Relaxed structures: Bi2Se3 on MoS2

In the stack, the two sheets are strained by up to about 3% to share a cell.

The stack (Bi8Mo7S14Se12), relaxed in r2SCAN+rVV10:
41
Lattice="8.3304 0 0 -4.1652 7.2143 0 0 0 27.4649" pbc="T T F"
S 3.569 0.686 6.993
S 0.598 1.719 6.989
S 5.951 2.75 6.992
S 2.975 3.779 6.993
S 0 4.811 6.993
S -2.974 5.837 6.99
S 2.377 6.871 6.988
Mo -4.165 7.213 8.547
Mo 5.354 1.034 8.554
Mo 2.382 2.061 8.558
Mo -0.592 3.092 8.556
Mo 4.759 4.121 8.558
Mo 1.784 5.154 8.557
Mo -1.191 6.183 8.56
S 3.571 0.687 10.128
S 0.598 1.708 10.111
S 5.957 2.749 10.123
S 2.973 3.781 10.128
S 0.001 4.81 10.129
S -2.983 5.839 10.119
S 2.381 6.879 10.107
Se 0.305 2.584 13.477
Se 4.471 2.575 13.468
Se -1.765 6.185 13.472
Se 2.393 6.17 13.482
Bi 0.311 0.17 15.025
Bi 4.472 0.17 15.023
Bi -1.772 3.777 15.022
Bi 2.393 3.778 15.025
Se 2.392 1.369 16.961
Se 6.559 1.373 16.96
Se 0.308 4.979 16.962
Se 4.473 4.981 16.961
Bi 0.309 2.574 18.902
Bi 4.476 2.575 18.904
Bi -1.772 6.183 18.901
Bi 2.394 6.182 18.902
Se 0.31 0.17 20.448
Se 4.476 0.171 20.448
Se -1.772 3.776 20.448
Se 2.394 3.777 20.448
